Relaxed structures: Fm-3m HfC(100) on Fm-3m MgO(100)

4 cells of HfC(100) on 5 of MgO(100), with [01-1] along [01-3]; the film is strained by +1.0% and +1.0% in the plane and −0.1% along its normal. The learned potential PET-MAD placed the film on the substrate, for up to three pairs of terminations. DFT then relaxed up to 6 Å on each side of the interface, with the rest of the substrate held and the rest of the film rigid, and the same atoms of each slab alone.

The interface (20 C, 20 Hf, 45 Mg and 45 O atoms), relaxed in r2SCAN+rVV10:
130
Lattice="2.9591 5.9181 0 -5.9181 2.9591 0 0 0 43.2" pbc="T T F"
O -1.482 1.479 7.198
Mg -2.962 2.959 7.214
Mg -0.003 2.959 7.214
O -4.441 4.438 7.198
O -1.482 4.438 7.198
O 1.477 4.438 7.198
Mg -2.962 5.918 7.214
Mg -0.003 5.918 7.214
Mg 2.956 5.918 7.214
O -1.482 7.397 7.198
Mg -1.482 1.479 9.302
O -2.962 2.958 9.321
O -0.003 2.959 9.321
Mg -4.441 4.439 9.302
Mg -1.482 4.439 9.302
Mg 1.477 4.439 9.302
O -2.962 5.918 9.321
O -0.003 5.918 9.321
O 2.956 5.918 9.321
Mg -1.482 7.397 9.302
O -1.481 1.479 11.414
Mg -2.961 2.959 11.397
Mg -0.002 2.959 11.397
O -4.44 4.438 11.414
O -1.481 4.438 11.414
O 1.478 4.438 11.414
Mg -2.961 5.918 11.397
Mg -0.002 5.918 11.397
Mg 2.957 5.918 11.397
O -1.481 7.397 11.414
O 0 0 13.497
Mg -1.48 1.48 13.497
O -2.959 2.959 13.497
O 0 2.959 13.497
Mg -4.439 4.439 13.497
Mg -1.48 4.439 13.497
Mg 1.48 4.439 13.497
O -2.959 5.918 13.497
O 0 5.918 13.497
Mg -1.48 7.398 13.497
Mg 0 0 15.589
O -1.48 1.48 15.589
Mg -2.959 2.959 15.589
Mg 0 2.959 15.589
O -4.439 4.439 15.589
O -1.48 4.439 15.589
O 1.48 4.439 15.589
Mg -2.959 5.918 15.589
Mg 0 5.918 15.589
O -1.48 7.398 15.589
O 0 0 17.682
Mg -1.48 1.48 17.682
O -2.959 2.959 17.682
O 0 2.959 17.682
Mg -4.439 4.439 17.682
Mg -1.48 4.439 17.682
Mg 1.48 4.439 17.682
O -2.959 5.918 17.682
O 0 5.918 17.682
Mg -1.48 7.398 17.682
O -1.472 1.48 19.783
Mg -2.959 2.958 19.784
Mg -0.004 2.963 19.779
O -4.446 4.438 19.783
O -1.48 4.446 19.783
O 1.479 4.44 19.767
Mg -2.963 5.915 19.779
Mg 0.004 5.923 19.779
O -1.48 7.39 19.782
Mg -2.954 8.874 19.778
O -2.96 2.957 21.845
Mg 1.481 4.442 21.84
Mg -1.454 1.473 21.886
O 0.015 2.991 21.894
Mg -4.461 4.443 21.887
Mg -1.476 4.463 21.885
O -2.991 5.934 21.895
O 0.03 5.906 21.895
Mg -1.487 7.375 21.889
O -2.972 8.847 21.896
O -1.443 1.504 23.949
Mg -2.954 2.956 23.853
O -4.467 4.417 23.95
O -1.505 4.469 23.94
Mg -0.059 3 24.036
Mg 0.032 5.979 24.044
O -1.46 7.362 23.958
Mg -5.855 2.928 24.062
Mg -2.998 5.857 24.052
O 1.473 4.449 24.367
Hf 1.457 4.486 26.76
C -0.749 3.715 26.865
C -3.679 5.248 26.863
C 0.678 6.702 26.864
C -2.255 8.235 26.861
Hf -0.029 1.532 26.958
Hf -2.982 3.022 27.009
Hf -1.498 5.98 26.957
C -0.024 1.536 29.155
C -2.982 3.017 29.167
Hf -0.736 3.756 29.176
C 1.457 4.494 29.162
Hf -3.721 5.262 29.175
C -1.502 5.976 29.155
Hf 0.717 6.689 29.176
Hf -2.268 8.195 29.175
Hf -0.023 1.537 31.474
Hf -2.982 3.017 31.474
C -0.762 3.756 31.474
Hf 1.457 4.496 31.474
C -3.722 5.236 31.474
Hf -1.502 5.976 31.474
C 0.717 6.715 31.474
C -2.242 8.195 31.474
Hf -0.761 3.758 33.746
Hf -3.72 5.237 33.746
Hf 0.718 6.717 33.746
Hf -2.241 8.196 33.746
C -0.025 1.536 33.797
C -2.984 3.016 33.797
C 1.455 4.496 33.797
C -1.505 5.975 33.797
Hf -0.024 1.538 35.995
Hf -2.983 3.017 35.995
Hf 1.456 4.497 35.995
Hf -1.503 5.976 35.995
C -0.764 3.756 36.071
C -3.723 5.235 36.071
C 0.716 6.715 36.071
C -2.243 8.194 36.071

The strained slab of Fm-3m HfC(100) alone (20 C and 20 Hf atoms), relaxed in r2SCAN+rVV10:
40
Lattice="2.9591 5.9181 0 -5.9181 2.9591 0 0 0 22.4" pbc="T T F"
C -0.764 3.762 6.594
C -3.723 5.241 6.594
C 0.716 6.721 6.594
C -2.244 8.2 6.594
Hf -0.024 1.543 6.668
Hf -2.983 3.022 6.668
Hf 1.456 4.502 6.668
Hf -1.503 5.981 6.668
C -0.024 1.543 8.881
C -2.983 3.022 8.881
Hf -0.763 3.762 8.908
C 1.456 4.502 8.881
Hf -3.722 5.242 8.908
C -1.503 5.981 8.881
Hf 0.716 6.721 8.908
Hf -2.243 8.201 8.908
Hf -0.023 1.543 11.2
Hf -2.983 3.022 11.2
C -0.763 3.762 11.2
Hf 1.456 4.502 11.2
C -3.722 5.242 11.2
Hf -1.503 5.982 11.2
C 0.716 6.721 11.2
C -2.243 8.201 11.2
C -0.026 1.542 13.524
C -2.985 3.022 13.524
Hf -0.762 3.764 13.473
C 1.454 4.502 13.524
Hf -3.721 5.243 13.473
C -1.505 5.981 13.524
Hf 0.717 6.723 13.473
Hf -2.242 8.202 13.473
Hf -0.025 1.544 15.722
Hf -2.984 3.023 15.722
Hf 1.455 4.503 15.722
Hf -1.504 5.982 15.722
C -0.765 3.762 15.798
C -3.724 5.241 15.798
C 0.715 6.721 15.798
C -2.244 8.2 15.798
